Relaxed point defects in MgGeO3 (C2/c)

Each is one defect in a periodic cell, named by the atoms that it adds and removes. Nearby atoms may have rearranged, and its site needn't be the most stable one. Unless it was free, the lattice is the bulk crystal's, which may come from another functional.

One Mg vacancy (Ge16Mg15O48, atomic moments summing to 1.7 μB), loosely relaxed in r2SCAN:
79
Lattice="-8.6296 0 -5.0742 0.9732 -8.9318 -5.0698 -0.9732 -8.9318 5.0698" pbc="T T T"
O -6.936 -5.093 -7.088
O -7.255 -11.251 -6.962
O -7.155 -8.116 -6.973
Ge -5.454 -8.096 -6.548
Mg -8.375 -15.475 -6.333
Mg -3.585 -10.996 -6.34
Mg -8.368 -9.689 -6.297
Ge -6.522 -12.578 -6.101
Ge -6.485 -3.694 -6.072
O -4.798 -12.582 -5.752
O -4.838 -6.751 -5.661
O -5.03 -9.589 -5.599
O -7.39 -12.794 -4.578
O -2.616 -8.304 -4.553
O -7.624 -15.607 -4.47
O -2.819 -11.133 -4.466
O -7.615 -9.575 -4.469
O -7.63 -6.651 -4.495
O -7.403 -3.837 -4.531
O -2.842 -5.277 -4.432
O -7.661 -0.811 -4.412
Ge -5.967 -9.773 -4.029
Ge -1.13 -5.308 -4
Ge -5.949 -0.85 -4.023
Mg -4.106 -12.583 -3.817
Mg 0.728 -8.117 -3.802
Mg -4.06 -6.866 -3.808
Mg -4.039 -3.65 -3.794
Ge -7.016 -14.239 -3.613
Ge -2.196 -9.783 -3.587
Ge -6.999 -5.344 -3.579
O -5.304 -14.21 -3.179
O -0.484 -9.743 -3.197
O -5.284 -5.271 -3.2
O -5.53 -17.235 -3.056
O -0.742 -12.769 -3.081
O -5.361 -11.118 -3.113
O -0.522 -6.675 -3.14
O -5.326 -2.2 -3.144
O -5.482 -8.309 -3.035
O -3.064 -9.599 -1.994
O -7.896 -5.114 -2.026
O -3.114 -0.656 -2.011
O -3.307 -15.681 -1.949
O -3.365 -12.602 -1.892
O -8.12 -8.114 -1.875
O -3.314 -6.738 -1.948
O -3.346 -3.649 -1.859
O -8.036 -11.155 -1.826
Ge -1.66 -12.628 -1.539
Ge -6.41 -8.075 -1.493
Ge -1.623 -3.645 -1.51
Mg -4.56 -14.243 -1.27
Mg -4.559 -10.992 -1.269
Mg 0.232 -6.543 -1.277
Mg -4.558 -5.28 -1.271
Ge -2.692 -17.025 -1.061
Ge -2.705 -8.076 -1.048
O -1.081 -11.159 -0.715
O -0.996 -8.115 -0.665
O -0.99 -17.047 -0.637
O -5.753 -12.601 -0.648
O -5.803 -6.737 -0.593
O -0.891 -2.318 -0.648
O -1.21 -14.027 -0.523
O -6.053 -9.598 -0.546
O -1.22 -5.114 -0.517
O -3.634 -8.307 0.495
O -3.755 -11.117 0.574
O -3.833 -5.271 0.66
Ge -2.117 -5.344 1.035
Mg -0.243 -8.133 1.267
Mg -5.059 -6.866 1.268
Mg -0.244 -2.393 1.267
Ge -3.149 -9.771 1.49
O -1.5 -9.575 1.929
O -1.728 -12.795 2.036
O -1.487 -6.65 1.953
Mg -0.749 -9.688 3.757

One Mg vacancy (Ge16Mg15O48, charge -1, atomic moments summing to 0.8 μB), relaxed in r2SCAN:
79
Lattice="-8.6296 0 -5.0742 0.9732 -8.9318 -5.0698 -0.9732 -8.9318 5.0698" pbc="T T T"
O -6.927 -5.088 -7.091
O -7.177 -11.226 -7.003
O -7.164 -8.124 -6.966
Ge -5.462 -8.107 -6.543
Mg -8.382 -15.471 -6.332
Mg -3.586 -11.005 -6.34
Mg -8.393 -9.757 -6.288
Ge -6.512 -12.564 -6.124
O -4.79 -12.594 -5.748
O -4.834 -6.763 -5.661
O -5.029 -9.592 -5.586
O -7.373 -12.789 -4.592
O -2.608 -8.312 -4.563
O -7.409 -3.832 -4.551
O -7.626 -15.599 -4.469
O -2.812 -11.141 -4.471
O -7.61 -9.57 -4.473
O -7.635 -6.651 -4.494
O -2.845 -5.288 -4.424
O -7.659 -0.802 -4.413
Ge -5.966 -9.791 -4.014
Ge -1.129 -5.295 -4.004
Ge -5.948 -0.859 -4.021
Mg -4.086 -12.595 -3.811
Mg 0.729 -8.121 -3.803
Mg -4.061 -6.876 -3.809
Mg -4.059 -3.664 -3.8
Ge -7.016 -14.228 -3.608
Ge -2.195 -9.792 -3.589
Ge -7 -5.325 -3.602
O -5.299 -14.22 -3.187
O -0.485 -9.733 -3.197
O -5.288 -5.283 -3.2
O -0.736 -12.763 -3.059
O -5.317 -11.128 -3.129
O -0.518 -6.666 -3.142
O -5.333 -2.21 -3.139
O -5.536 -17.244 -3.047
O -5.499 -8.311 -3.033
O -3.105 -9.569 -2.028
O -7.887 -5.113 -2.037
O -3.115 -0.661 -2.025
O -3.309 -15.696 -1.949
O -3.358 -12.622 -1.891
O -8.125 -8.11 -1.871
O -3.312 -6.737 -1.948
O -3.355 -3.662 -1.863
O -7.977 -11.106 -1.826
Ge -1.645 -12.554 -1.492
Ge -6.417 -8.081 -1.485
Ge -1.633 -3.632 -1.487
Mg -4.558 -14.24 -1.271
Mg -4.559 -11.019 -1.27
Mg 0.237 -6.538 -1.279
Mg -4.559 -5.285 -1.271
Ge -2.681 -17.041 -1.068
Ge -2.701 -8.08 -1.055
Ge -7.474 -12.556 -1.048
O -1.141 -11.1 -0.709
O -0.993 -8.108 -0.669
O -0.978 -17.059 -0.645
O -5.761 -12.623 -0.649
O -5.805 -6.737 -0.592
O -0.971 -2.295 -0.607
O -1.217 -14.018 -0.52
O -6.011 -9.568 -0.512
O -1.231 -5.113 -0.505
O -3.618 -8.312 0.493
O -3.8 -11.128 0.588
O -3.83 -5.282 0.659
Ge -2.118 -5.324 1.061
Mg -0.244 -8.134 1.267
Mg -5.056 -6.875 1.268
Mg -0.245 -2.391 1.266
Ge -3.151 -9.791 1.474
O -1.508 -9.57 1.934
O -1.483 -6.651 1.953
O -1.745 -12.788 2.051
Mg -0.722 -9.763 3.747
